Relaxed structures from a DFT study of Cr on Te's site in free-standing monolayer 2H-MoTe2

They can include metastable forms and reference structures, such as a clean host or a free molecule. Learned potentials proposed many of the starting structures, and made any amorphous part.

A slab (CrMo36Te71, net moment 2 μB), relaxed in r2SCAN+rVV10:
108
Lattice="21.2375 0 0 -10.6187 18.3922 0 0 0 20" pbc="T T F"
Te 1.779 5.158 8.136
Te 8.809 17.338 8.135
Te -0.007 2.048 8.179
Te 3.572 2.029 8.172
Te 17.661 2.029 8.166
Te -1.774 5.151 8.162
Te -0.002 8.196 8.246
Te -8.817 17.349 8.168
Te 5.289 17.361 8.247
Te 7.087 2.049 8.261
Te 10.619 2.046 8.278
Te 14.146 2.045 8.253
Te 5.311 5.11 8.251
Te 8.855 5.109 8.272
Te 12.391 5.108 8.274
Te 15.937 5.104 8.27
Te -3.546 8.186 8.252
Te 3.547 8.183 8.252
Te 7.085 8.174 8.266
Te 10.624 8.171 8.279
Te 14.16 8.172 8.274
Te -5.311 11.238 8.276
Te 5.308 11.238 8.268
Te 8.851 11.233 8.266
Te 12.391 11.234 8.271
Te -1.775 11.25 8.262
Te 1.768 11.25 8.256
Te -7.08 14.296 8.261
Te -3.541 14.305 8.268
Te -0.006 14.309 8.272
Te 3.529 14.301 8.256
Te 7.074 14.293 8.253
Te 10.618 14.301 8.25
Te -5.294 17.362 8.251
Te -1.77 17.373 8.268
Te 1.759 17.371 8.264
Mo 1.804 3.127 9.912
Mo 19.433 3.09 9.913
Mo 10.585 18.326 9.909
Mo 3.526 0.007 10.009
Mo 14.151 0.007 10.049
Mo 15.947 3.029 10.031
Mo 5.283 3.058 10.031
Mo -3.498 6.133 10.029
Mo 0.017 6.109 9.993
Mo 3.514 6.114 10.021
Mo -1.779 9.201 10.047
Mo 1.775 9.203 10.043
Mo 5.305 15.319 10.043
Mo -8.857 15.354 10.029
Mo 8.851 15.359 10.021
Mo 7.107 18.388 9.993
Mo 7.072 0.006 10.056
Mo 10.615 -0.001 10.067
Mo 8.844 3.068 10.068
Mo 12.397 3.066 10.068
Mo 7.077 6.129 10.058
Mo 10.621 6.127 10.072
Mo 14.162 6.128 10.065
Mo -5.305 9.19 10.067
Mo 5.311 9.19 10.058
Mo 8.85 9.195 10.067
Mo 12.393 9.195 10.072
Mo -3.54 12.266 10.066
Mo -0.001 12.26 10.06
Mo 3.534 12.264 10.058
Mo 7.084 12.26 10.058
Mo 10.617 12.263 10.057
Mo 14.153 12.264 10.066
Mo -5.318 15.33 10.055
Mo -1.778 15.332 10.065
Mo 1.771 15.329 10.06
Cr 0.056 2.002 11.482
Te 3.446 2.05 11.8
Te 17.791 2.028 11.795
Te 7.047 2.052 11.846
Te -1.71 5.041 11.795
Te 1.727 5.054 11.811
Te 5.282 5.102 11.827
Te 15.967 5.088 11.819
Te 0.002 8.147 11.81
Te 3.527 8.15 11.833
Te -3.523 8.153 11.848
Te 5.308 11.239 11.849
Te -7.103 14.328 11.844
Te 7.094 14.326 11.832
Te 10.611 14.331 11.826
Te -8.9 17.447 11.8
Te -5.335 17.385 11.831
Te 5.335 17.381 11.811
Te 8.876 17.435 11.811
Te 10.619 2.045 11.86
Te 14.186 2.042 11.851
Te 8.841 5.109 11.863
Te 12.399 5.106 11.865
Te 7.074 8.17 11.858
Te 10.62 8.173 11.864
Te 14.167 8.167 11.865
Te -5.31 11.239 11.858
Te -1.769 11.234 11.854
Te 1.769 11.233 11.852
Te 8.85 11.245 11.858
Te 12.384 11.246 11.861
Te -3.551 14.311 11.858
Te -0.002 14.306 11.852
Te 3.545 14.308 11.852
Te -1.781 17.377 11.859
Te 1.776 17.373 11.855

A slab (CrMo36Te71, charge +1, net moment 3 μB), relaxed in HSE06:
108
Lattice="21.0747 0 0 -10.5374 18.2512 0 0 0 20" pbc="T T F"
Te -1.766 5.112 8.133
Te -8.748 17.206 8.132
Te -0.003 2.025 8.154
Te 3.506 2.045 8.209
Te 17.54 2.019 8.219
Te 1.768 5.056 8.208
Te 5.244 17.223 8.245
Te 8.761 17.222 8.217
Te 7.023 2.038 8.268
Te 10.529 2.034 8.286
Te 14.043 2.035 8.276
Te 5.265 5.068 8.283
Te 8.778 5.073 8.288
Te 12.289 5.072 8.289
Te 15.803 5.076 8.26
Te -3.522 8.11 8.271
Te 0.006 8.113 8.265
Te 3.52 8.105 8.268
Te 7.026 8.108 8.288
Te 10.532 8.108 8.288
Te 14.041 8.113 8.276
Te 5.27 11.144 8.285
Te 8.78 11.148 8.288
Te 12.29 11.145 8.276
Te -5.272 11.151 8.279
Te -1.758 11.156 8.266
Te 1.761 11.154 8.274
Te -7.031 14.188 8.271
Te -3.511 14.193 8.266
Te 0 14.195 8.279
Te 3.514 14.19 8.281
Te 7.027 14.186 8.277
Te 10.541 14.19 8.259
Te -5.264 17.242 8.265
Te -1.754 17.241 8.274
Te 1.752 17.241 8.281
Mo -1.727 3.14 9.917
Mo -10.438 18.224 9.915
Mo 3.448 0.016 10.001
Mo 1.706 3.014 9.957
Mo 5.238 3.023 10.05
Mo 15.823 3.058 10.042
Mo -3.476 6.043 10.033
Mo -0.018 6.019 10.001
Mo 3.48 6.067 10.05
Mo -1.76 9.122 10.048
Mo -5.273 15.208 10.047
Mo 8.804 15.217 10.041
Mo -8.798 15.26 10.033
Mo 7.002 18.238 10.02
Mo 7.023 0.016 10.054
Mo 10.534 0.004 10.069
Mo 14.067 0 10.06
Mo 8.767 3.045 10.074
Mo 12.293 3.04 10.073
Mo 7.02 6.081 10.075
Mo 10.534 6.084 10.079
Mo 14.06 6.088 10.066
Mo 1.769 9.116 10.054
Mo 5.264 9.112 10.074
Mo 8.78 9.123 10.079
Mo 12.29 9.123 10.074
Mo 15.798 9.117 10.064
Mo -3.511 12.168 10.061
Mo -0.002 12.16 10.061
Mo 3.515 12.163 10.069
Mo 7.023 12.167 10.072
Mo 10.546 12.175 10.065
Mo 14.039 12.164 10.064
Mo -1.764 15.211 10.061
Mo 1.758 15.21 10.067
Mo 5.277 15.224 10.06
Cr -0.241 1.884 11.835
Te 3.41 2.017 11.799
Te 14.075 2.035 11.844
Te 17.652 2.037 11.779
Te -1.705 5.017 11.839
Te 1.696 4.987 11.8
Te 5.242 5.055 11.84
Te 15.83 5.071 11.838
Te -3.502 8.082 11.828
Te 0.001 8.067 11.803
Te -1.758 11.142 11.848
Te 1.753 11.142 11.85
Te -5.269 11.153 11.848
Te -7.045 14.219 11.828
Te -3.523 14.2 11.848
Te -0.005 14.193 11.848
Te 7.044 14.214 11.843
Te 10.55 14.216 11.838
Te -1.768 17.24 11.85
Te -8.801 17.308 11.839
Te -5.307 17.261 11.803
Te 8.833 17.311 11.78
Te 6.995 2.028 11.853
Te 10.53 2.029 11.86
Te 8.773 5.068 11.866
Te 12.301 5.07 11.858
Te 3.498 8.086 11.853
Te 7.019 8.106 11.866
Te 10.536 8.111 11.868
Te 14.052 8.111 11.861
Te 5.266 11.147 11.86
Te 8.785 11.16 11.858
Te 12.293 11.156 11.861
Te 3.52 14.197 11.851
Te 1.761 17.243 11.851
Te 5.277 17.242 11.851

A slab (CrMo36Te71, charge +1, net moment 1 μB), relaxed in HSE06:
108
Lattice="21.0747 0 0 -10.5374 18.2512 0 0 0 20" pbc="T T F"
Te 3.555 2.004 8.149
Te 0 2.027 8.203
Te 17.514 2.002 8.155
Te -1.759 5.12 8.151
Te 1.757 5.118 8.151
Te 5.27 5.07 8.231
Te 15.803 5.07 8.235
Te -0.003 8.137 8.233
Te 10.536 14.193 8.236
Te -8.739 17.209 8.151
Te -5.248 17.222 8.234
Te 5.241 17.221 8.232
Te 8.735 17.209 8.156
Te 7.032 2.033 8.256
Te 10.535 2.028 8.255
Te 14.038 2.032 8.255
Te 8.784 5.072 8.262
Te 12.288 5.072 8.263
Te -3.524 8.115 8.255
Te 3.52 8.115 8.256
Te 7.029 8.113 8.262
Te 10.536 8.111 8.257
Te 14.043 8.112 8.262
Te 8.78 11.148 8.264
Te 12.291 11.147 8.263
Te -5.272 11.151 8.257
Te -1.761 11.159 8.257
Te 1.756 11.16 8.256
Te 5.268 11.151 8.255
Te -7.028 14.183 8.255
Te -3.51 14.188 8.257
Te -0.003 14.194 8.256
Te 3.505 14.188 8.258
Te 7.023 14.184 8.256
Te -1.751 17.234 8.256
Te 1.746 17.234 8.257
Mo 1.838 3.087 9.903
Mo 19.239 3.091 9.904
Mo 10.541 18.158 9.904
Mo 3.511 0.003 9.995
Mo 10.534 0.006 10.048
Mo 5.229 3.046 10.014
Mo 8.785 3.043 10.047
Mo 12.286 3.041 10.048
Mo 15.836 3.042 10.016
Mo 3.497 6.048 10.014
Mo 0.001 6.082 9.995
Mo 7.01 6.075 10.042
Mo 14.06 6.076 10.043
Mo 17.577 6.053 10.015
Mo -1.756 9.121 10.036
Mo 1.749 9.123 10.035
Mo 5.272 9.128 10.048
Mo 15.8 9.127 10.048
Mo -3.52 12.163 10.049
Mo -0.002 12.169 10.047
Mo 3.516 12.162 10.048
Mo 7.02 12.161 10.048
Mo 10.536 12.181 10.044
Mo 14.048 12.161 10.049
Mo -5.272 15.212 10.036
Mo -1.756 15.207 10.047
Mo 1.751 15.206 10.047
Mo 5.266 15.213 10.036
Mo 8.797 15.235 10.017
Mo 12.274 15.238 10.016
Mo -3.518 18.247 10.035
Mo 3.514 18.247 10.036
Mo 7.017 18.247 9.996
Mo 10.535 6.093 10.053
Mo 8.788 9.119 10.053
Mo 12.283 9.12 10.053
Cr -0.003 2.028 11.577
Te 3.444 2.018 11.795
Te 6.996 2.034 11.811
Te 10.535 2.028 11.843
Te 14.073 2.033 11.814
Te 17.625 2.016 11.792
Te -1.715 5.016 11.794
Te 1.713 5.014 11.794
Te 5.246 5.056 11.819
Te 8.774 5.07 11.835
Te 12.297 5.069 11.835
Te 15.826 5.057 11.818
Te -3.508 8.084 11.815
Te -0.002 8.097 11.812
Te 3.503 8.083 11.811
Te 7.021 8.105 11.835
Te 14.05 8.105 11.836
Te -1.759 11.146 11.832
Te 1.755 11.146 11.832
Te -5.272 11.151 11.842
Te 5.268 11.151 11.843
Te 8.782 11.156 11.835
Te 12.288 11.156 11.837
Te -7.046 14.213 11.815
Te -3.52 14.196 11.832
Te -0.003 14.194 11.839
Te 3.515 14.195 11.832
Te 7.041 14.213 11.815
Te 10.536 14.22 11.819
Te -5.282 17.243 11.811
Te -1.763 17.24 11.832
Te 1.758 17.24 11.832
Te 5.275 17.241 11.815
Te -8.806 17.3 11.796
Te 8.803 17.298 11.792
Te 10.536 8.11 11.851

A slab (CrMo36Te71, net moment 6 μB), relaxed in HSE06:
108
Lattice="21.0747 0 0 -10.5374 18.2512 0 0 0 20" pbc="T T F"
Te -0.019 2.019 8.036
Te 3.499 2.042 8.139
Te 17.551 2.037 8.127
Te -1.772 5.094 8.099
Te 1.762 5.052 8.141
Te -8.772 17.213 8.1
Te 8.787 17.224 8.131
Te 7.018 2.037 8.206
Te 10.533 2.034 8.223
Te 14.045 2.034 8.199
Te 5.267 5.069 8.209
Te 8.779 5.072 8.223
Te 12.29 5.073 8.221
Te 15.803 5.075 8.201
Te -3.52 8.116 8.198
Te 0.002 8.117 8.192
Te 3.518 8.101 8.207
Te 7.026 8.108 8.224
Te 10.536 8.111 8.231
Te 14.045 8.114 8.216
Te 5.272 11.147 8.224
Te 8.782 11.149 8.222
Te 12.293 11.149 8.216
Te -5.272 11.152 8.218
Te -1.757 11.156 8.202
Te 1.761 11.154 8.205
Te -7.026 14.188 8.198
Te -3.51 14.193 8.201
Te 0.002 14.196 8.211
Te 3.514 14.192 8.206
Te 7.029 14.189 8.201
Te 10.54 14.19 8.202
Te -5.263 17.236 8.19
Te -1.753 17.24 8.204
Te 1.754 17.24 8.206
Te 5.264 17.234 8.185
Mo 0.056 0.035 9.838
Mo -1.706 3.073 9.834
Mo 3.47 0.019 9.928
Mo 17.588 0.014 9.93
Mo 1.668 2.989 9.874
Mo -0.003 6.038 9.93
Mo 7.021 0.006 9.984
Mo 14.057 0.006 9.983
Mo 5.23 3.034 9.979
Mo 8.766 3.045 10.006
Mo 12.302 3.043 10.003
Mo 15.826 3.038 9.966
Mo -3.482 6.069 9.965
Mo 3.488 6.055 9.98
Mo 7.018 6.079 10.009
Mo 10.535 6.08 10.014
Mo 14.053 6.088 10.001
Mo -1.761 9.121 9.981
Mo 1.76 9.12 9.985
Mo 5.265 9.111 10.007
Mo 8.778 9.125 10.015
Mo 12.297 9.128 10.012
Mo 15.807 9.117 10
Mo -3.509 12.17 9.995
Mo 0.001 12.161 9.993
Mo 3.51 12.168 9.999
Mo 7.031 12.175 10.005
Mo 10.543 12.169 10.002
Mo 14.043 12.173 10
Mo -8.779 15.244 9.966
Mo -5.275 15.208 9.98
Mo -1.762 15.213 9.992
Mo 1.763 15.213 9.994
Mo 5.278 15.212 9.984
Mo 8.79 15.228 9.968
Mo -0.001 18.249 9.998
Te 3.395 2.014 11.723
Te 17.676 2.04 11.697
Te -1.701 4.996 11.736
Te 1.687 4.973 11.723
Te -0.001 8.068 11.739
Te -8.816 17.323 11.737
Te -5.307 17.258 11.737
Te 5.307 17.259 11.746
Te 8.85 17.332 11.697
Te 6.987 2.026 11.776
Te 10.536 2.027 11.784
Te 14.084 2.029 11.773
Te 5.241 5.053 11.776
Te 8.773 5.065 11.799
Te 12.304 5.066 11.794
Te 15.834 5.059 11.759
Te -3.497 8.084 11.77
Te 3.493 8.08 11.777
Te 7.017 8.106 11.8
Te 10.538 8.112 11.799
Te 14.058 8.109 11.795
Te -1.755 11.143 11.778
Te 1.754 11.143 11.781
Te -5.267 11.155 11.781
Te 5.268 11.153 11.786
Te 8.784 11.164 11.795
Te 12.296 11.162 11.796
Te -7.041 14.223 11.769
Te -3.521 14.202 11.777
Te 0 14.196 11.775
Te 3.523 14.203 11.779
Te 7.043 14.225 11.774
Te 10.543 14.225 11.761
Te -1.767 17.241 11.78
Te 1.769 17.243 11.779
Cr 0.042 2.051 11.964

A slab (CrMo36Te71, net moment 2 μB), relaxed in HSE06:
108
Lattice="21.0747 0 0 -10.5374 18.2512 0 0 0 20" pbc="T T F"
Te -1.765 5.118 8.143
Te -8.744 17.205 8.142
Te 0.011 2.034 8.18
Te 3.548 2.011 8.178
Te 17.528 2.009 8.197
Te 1.76 5.109 8.178
Te 5.238 17.22 8.238
Te 8.747 17.217 8.197
Te 7.037 2.028 8.256
Te 10.534 2.029 8.277
Te 14.04 2.03 8.268
Te 5.261 5.065 8.272
Te 8.779 5.069 8.278
Te 12.289 5.069 8.28
Te 15.803 5.073 8.252
Te -3.52 8.113 8.269
Te 0.001 8.131 8.253
Te 3.518 8.122 8.257
Te 7.023 8.11 8.278
Te 10.532 8.108 8.282
Te 14.043 8.112 8.275
Te 8.779 11.15 8.28
Te 12.291 11.147 8.275
Te -5.271 11.152 8.276
Te -1.759 11.161 8.264
Te 1.758 11.161 8.269
Te 5.268 11.15 8.277
Te -7.028 14.188 8.269
Te -3.507 14.189 8.264
Te 0 14.195 8.273
Te 3.509 14.191 8.272
Te 7.022 14.186 8.268
Te 10.538 14.191 8.252
Te -5.251 17.228 8.252
Te -1.749 17.235 8.269
Te 1.75 17.236 8.273
Mo -1.774 3.114 9.912
Mo 1.79 3.062 9.913
Mo -10.484 18.199 9.912
Mo 7.031 0.006 10.046
Mo 5.255 3.01 10.029
Mo 15.822 3.047 10.031
Mo -3.49 6.049 10.026
Mo -0.023 6.067 9.999
Mo 3.479 6.088 10.029
Mo -1.757 9.131 10.045
Mo 1.764 9.128 10.046
Mo -8.8 15.246 10.026
Mo -5.264 15.206 10.045
Mo 8.795 15.22 10.031
Mo -7.051 18.239 9.999
Mo 6.996 18.234 10.011
Mo 10.538 0.001 10.062
Mo 8.775 3.039 10.063
Mo 12.292 3.038 10.064
Mo 7.021 6.081 10.06
Mo 10.534 6.082 10.069
Mo 14.058 6.082 10.058
Mo 5.264 9.121 10.063
Mo 8.778 9.123 10.069
Mo 12.288 9.122 10.068
Mo 15.799 9.121 10.061
Mo -3.511 12.168 10.059
Mo -0.002 12.166 10.058
Mo 3.514 12.167 10.062
Mo 7.021 12.168 10.064
Mo 10.54 12.176 10.058
Mo 14.043 12.164 10.061
Mo -1.758 15.208 10.058
Mo 1.756 15.209 10.06
Mo 5.269 15.22 10.051
Mo 3.522 18.246 10.051
Cr -0.062 1.991 11.666
Te 3.429 2.016 11.786
Te 7 2.026 11.839
Te 14.075 2.031 11.832
Te 17.641 2.025 11.778
Te -1.71 5.013 11.818
Te 1.705 5.004 11.786
Te 5.234 5.05 11.811
Te 12.299 5.067 11.849
Te 15.83 5.061 11.829
Te -3.501 8.082 11.822
Te 0 8.087 11.808
Te 3.498 8.091 11.839
Te -1.757 11.147 11.845
Te 1.754 11.146 11.843
Te -5.27 11.153 11.846
Te 8.782 11.16 11.849
Te -7.045 14.22 11.822
Te -3.519 14.198 11.845
Te -0.002 14.194 11.846
Te 3.517 14.198 11.845
Te 7.041 14.215 11.832
Te 10.542 14.22 11.829
Te -5.29 17.25 11.808
Te -1.763 17.239 11.843
Te 1.761 17.24 11.844
Te 5.273 17.24 11.838
Te -8.807 17.306 11.818
Te 8.818 17.306 11.778
Te 10.533 2.027 11.851
Te 8.77 5.065 11.852
Te 7.016 8.104 11.852
Te 10.533 8.109 11.858
Te 14.051 8.107 11.852
Te 5.266 11.15 11.851
Te 12.29 11.157 11.852

A slab (CrMo36Te71, charge +2, net moment 4 μB), relaxed in HSE06:
108
Lattice="21.0747 0 0 -10.5374 18.2512 0 0 0 20" pbc="T T F"
Te 0.004 2.029 8.002
Te 3.501 2.052 8.122
Te 17.576 2.054 8.129
Te -1.771 5.044 8.124
Te 1.771 5.053 8.12
Te -8.81 17.238 8.123
Te 8.804 17.233 8.125
Te 7.018 2.043 8.194
Te 10.537 2.037 8.215
Te 14.055 2.039 8.197
Te 5.274 5.072 8.2
Te 8.783 5.073 8.214
Te 12.292 5.076 8.214
Te 15.806 5.072 8.195
Te -3.522 8.102 8.196
Te 0.002 8.103 8.185
Te 3.521 8.102 8.191
Te 7.029 8.113 8.214
Te 10.54 8.112 8.222
Te 14.045 8.109 8.213
Te -1.763 11.15 8.193
Te 5.277 11.15 8.212
Te 8.785 11.149 8.215
Te -5.275 11.152 8.217
Te 1.759 11.151 8.198
Te 12.289 11.152 8.213
Te -7.041 14.195 8.198
Te -3.521 14.196 8.195
Te -0.001 14.198 8.203
Te 3.518 14.194 8.197
Te 7.035 14.194 8.196
Te 10.54 14.194 8.198
Te -5.277 17.244 8.191
Te -1.76 17.243 8.199
Te 1.757 17.246 8.197
Te 5.277 17.242 8.179
Mo 3.444 0.038 9.923
Mo 17.619 0.035 9.922
Mo -0.003 0.105 9.86
Mo -1.658 2.989 9.864
Mo 1.671 2.997 9.856
Mo -0.005 6.012 9.921
Mo 7.016 0.021 9.98
Mo 10.535 0.002 9.993
Mo 14.067 0.007 9.978
Mo 5.228 3.034 9.973
Mo 8.766 3.043 10.001
Mo 12.308 3.049 10
Mo 15.841 3.042 9.971
Mo -3.486 6.052 9.97
Mo 3.488 6.056 9.97
Mo 7.025 6.084 10.002
Mo 10.535 6.083 10.011
Mo 14.059 6.079 10.001
Mo -1.76 9.11 9.977
Mo 1.767 9.109 9.977
Mo 5.261 9.114 10
Mo 8.782 9.124 10.011
Mo 12.298 9.129 10.01
Mo 15.804 9.112 9.999
Mo -3.507 12.173 9.992
Mo -0.008 12.158 9.986
Mo 3.516 12.165 9.991
Mo 7.035 12.177 10
Mo 10.536 12.175 10.003
Mo 14.037 12.176 10.001
Mo -5.288 15.211 9.981
Mo -1.769 15.211 9.987
Mo 1.766 15.219 9.986
Mo 5.283 15.22 9.978
Mo 8.797 15.24 9.972
Mo -8.796 15.252 9.974
Te 3.391 2.027 11.721
Te 17.681 2.028 11.717
Te -1.694 4.965 11.722
Te 1.695 4.973 11.717
Te 0.002 8.052 11.733
Te -8.843 17.347 11.724
Te -5.322 17.271 11.732
Te 5.321 17.268 11.739
Te 8.834 17.337 11.717
Te 6.986 2.033 11.779
Te 10.538 2.029 11.783
Te 14.087 2.029 11.773
Te 5.247 5.059 11.77
Te 8.774 5.065 11.798
Te 12.302 5.068 11.796
Te 15.832 5.058 11.775
Te -3.496 8.079 11.771
Te 3.496 8.079 11.776
Te 7.017 8.11 11.796
Te 10.54 8.112 11.802
Te 14.056 8.106 11.798
Te -1.756 11.137 11.777
Te 1.753 11.139 11.772
Te -5.267 11.155 11.78
Te 5.27 11.153 11.784
Te 8.781 11.161 11.797
Te 12.292 11.163 11.799
Te -7.048 14.226 11.776
Te -3.527 14.206 11.779
Te 0 14.197 11.769
Te 3.525 14.204 11.773
Te 7.043 14.227 11.773
Te 10.538 14.223 11.774
Te -1.772 17.243 11.775
Te 1.77 17.247 11.775
Cr 0.035 2.008 11.998

A slab (CrMo36Te71, charge -1, net moment 3 μB), relaxed in r2SCAN+rVV10:
108
Lattice="21.2375 0 0 -10.6187 18.3922 0 0 0 20" pbc="T T F"
Te 0 2.044 8.147
Te 3.576 2.031 8.145
Te 17.661 2.031 8.145
Te -1.777 5.147 8.145
Te 1.777 5.147 8.145
Te -8.82 17.345 8.146
Te 8.819 17.346 8.145
Te 7.091 2.042 8.243
Te 14.146 2.042 8.243
Te -3.545 8.185 8.243
Te 0 8.195 8.237
Te 3.544 8.185 8.243
Te -7.073 14.296 8.244
Te 7.072 14.296 8.244
Te -5.292 17.36 8.238
Te 5.291 17.36 8.237
Te 10.618 2.043 8.271
Te 5.305 5.106 8.254
Te 8.85 5.109 8.266
Te 12.388 5.109 8.266
Te 15.932 5.106 8.254
Te 7.08 8.175 8.266
Te 10.619 8.175 8.28
Te 14.158 8.175 8.266
Te -5.31 11.24 8.272
Te -1.771 11.248 8.252
Te 1.77 11.248 8.251
Te 5.309 11.24 8.271
Te 8.849 11.24 8.267
Te 12.389 11.24 8.267
Te -3.533 14.3 8.252
Te 0 14.305 8.263
Te 3.532 14.3 8.251
Te 10.618 14.311 8.256
Te -1.762 17.366 8.251
Te 1.761 17.366 8.251
Mo 1.797 3.081 9.887
Mo 19.44 3.081 9.887
Mo 10.618 18.361 9.887
Mo 3.523 0.01 9.981
Mo 7.088 0.002 10.037
Mo 14.148 0.002 10.037
Mo 17.713 0.01 9.981
Mo 5.29 3.035 10.014
Mo 15.947 3.035 10.014
Mo -3.504 6.129 10.014
Mo 0 6.111 9.981
Mo 3.504 6.129 10.014
Mo -1.776 9.203 10.037
Mo 1.776 9.203 10.037
Mo -5.307 15.318 10.038
Mo 5.306 15.318 10.037
Mo -8.833 15.36 10.016
Mo 8.832 15.36 10.015
Mo 8.839 3.065 10.057
Mo 12.398 3.065 10.057
Mo 7.078 6.13 10.053
Mo 10.619 6.123 10.066
Mo 14.16 6.13 10.053
Mo -5.304 9.188 10.057
Mo 5.304 9.188 10.057
Mo 8.842 9.2 10.066
Mo 12.395 9.2 10.066
Mo -7.083 12.27 10.058
Mo -3.531 12.266 10.055
Mo 0 12.257 10.052
Mo 3.531 12.266 10.055
Mo 7.083 12.27 10.057
Mo 10.618 12.264 10.054
Mo -1.774 15.329 10.052
Mo 1.773 15.329 10.052
Mo 0 18.382 10.054
Cr -0.001 2.042 11.595
Te 3.44 2.039 11.777
Te 7.047 2.041 11.834
Te 10.618 2.04 11.843
Te 14.19 2.041 11.834
Te 17.797 2.038 11.777
Te -1.715 5.025 11.777
Te 1.715 5.026 11.777
Te 5.272 5.088 11.805
Te 15.965 5.087 11.806
Te -3.521 8.148 11.834
Te 0 8.141 11.799
Te 3.521 8.148 11.834
Te -5.307 11.241 11.844
Te -1.768 11.231 11.846
Te 1.767 11.231 11.846
Te 5.306 11.241 11.844
Te -7.093 14.335 11.835
Te -3.545 14.311 11.846
Te 0 14.305 11.841
Te 3.545 14.311 11.846
Te 7.092 14.334 11.834
Te 10.618 14.349 11.807
Te -5.338 17.387 11.8
Te -1.778 17.372 11.846
Te 1.777 17.372 11.845
Te 5.337 17.387 11.799
Te -8.894 17.461 11.778
Te 8.893 17.46 11.777
Te 8.838 5.104 11.854
Te 12.399 5.104 11.854
Te 7.069 8.167 11.854
Te 10.618 8.174 11.854
Te 14.168 8.167 11.855
Te 8.85 11.252 11.855
Te 12.387 11.252 11.855

A slab (CrMo36Te71, charge -1, net moment 5 μB), relaxed in r2SCAN+rVV10:
108
Lattice="21.2375 0 0 -10.6187 18.3922 0 0 0 20" pbc="T T F"
Te 0 2.039 8.138
Te -1.778 5.157 8.146
Te -8.807 17.336 8.142
Te 3.556 2.033 8.17
Te 14.152 2.044 8.25
Te 17.678 2.045 8.169
Te 1.769 5.134 8.165
Te -0.001 8.199 8.241
Te 7.073 14.299 8.248
Te -5.289 17.358 8.242
Te 5.299 17.366 8.244
Te 8.833 17.35 8.162
Te 7.085 2.045 8.251
Te 10.619 2.046 8.278
Te 5.302 5.105 8.261
Te 8.848 5.109 8.275
Te 12.388 5.109 8.274
Te 15.931 5.109 8.262
Te -3.546 8.185 8.252
Te 3.543 8.18 8.251
Te 7.079 8.174 8.274
Te 10.618 8.174 8.287
Te 14.156 8.176 8.271
Te -5.309 11.24 8.276
Te 1.773 11.249 8.258
Te 5.311 11.24 8.277
Te 8.849 11.24 8.273
Te 12.389 11.237 8.271
Te -1.77 11.252 8.252
Te -7.071 14.293 8.252
Te -3.529 14.3 8.253
Te 0.003 14.307 8.266
Te 3.536 14.304 8.257
Te 10.62 14.308 8.263
Te -1.761 17.37 8.258
Te 1.767 17.37 8.258
Mo -1.765 3.112 9.897
Mo 1.76 3.07 9.894
Mo -10.579 18.358 9.891
Mo 7.085 0.004 10.043
Mo 14.154 0.005 10.044
Mo 17.723 0.015 9.993
Mo 5.285 3.04 10.026
Mo 15.945 3.042 10.023
Mo -3.502 6.126 10.025
Mo -0.022 6.116 9.988
Mo 3.503 6.123 10.025
Mo -1.774 9.21 10.041
Mo 1.775 9.2 10.042
Mo -5.299 15.316 10.041
Mo 5.31 15.321 10.044
Mo -8.831 15.362 10.025
Mo 8.833 15.355 10.02
Mo -7.104 18.38 9.989
Mo 8.837 3.065 10.064
Mo 12.4 3.064 10.064
Mo 7.072 6.128 10.062
Mo 10.618 6.124 10.073
Mo 14.161 6.133 10.06
Mo 5.303 9.188 10.063
Mo 8.842 9.199 10.072
Mo 12.394 9.2 10.072
Mo 15.93 9.189 10.062
Mo -3.529 12.268 10.057
Mo 0 12.259 10.054
Mo 3.534 12.268 10.059
Mo 7.083 12.273 10.063
Mo 10.622 12.262 10.059
Mo 14.153 12.266 10.062
Mo -1.773 15.329 10.055
Mo 1.775 15.33 10.056
Mo 0.002 18.385 10.06
Cr -0.244 1.878 11.755
Te 3.426 2.033 11.771
Te 7.044 2.041 11.841
Te 10.619 2.041 11.85
Te 14.194 2.042 11.843
Te 17.821 2.048 11.785
Te -1.716 5.044 11.799
Te 1.701 5.023 11.775
Te 5.268 5.086 11.82
Te 15.964 5.09 11.816
Te -0.003 8.147 11.805
Te 3.519 8.147 11.84
Te -3.521 8.154 11.836
Te -5.305 11.242 11.847
Te 1.768 11.233 11.847
Te 5.307 11.242 11.849
Te -7.087 14.331 11.837
Te 0.002 14.306 11.845
Te 3.547 14.313 11.85
Te 7.094 14.337 11.842
Te 10.619 14.347 11.812
Te -8.878 17.448 11.799
Te -5.334 17.382 11.806
Te -1.777 17.373 11.848
Te 5.343 17.39 11.806
Te 8.911 17.474 11.787
Te 8.836 5.104 11.861
Te 12.4 5.104 11.86
Te 7.067 8.167 11.861
Te 10.618 8.175 11.862
Te 14.168 8.169 11.862
Te -1.766 11.236 11.85
Te 8.85 11.253 11.86
Te 12.388 11.251 11.862
Te -3.541 14.31 11.851
Te 1.781 17.374 11.85
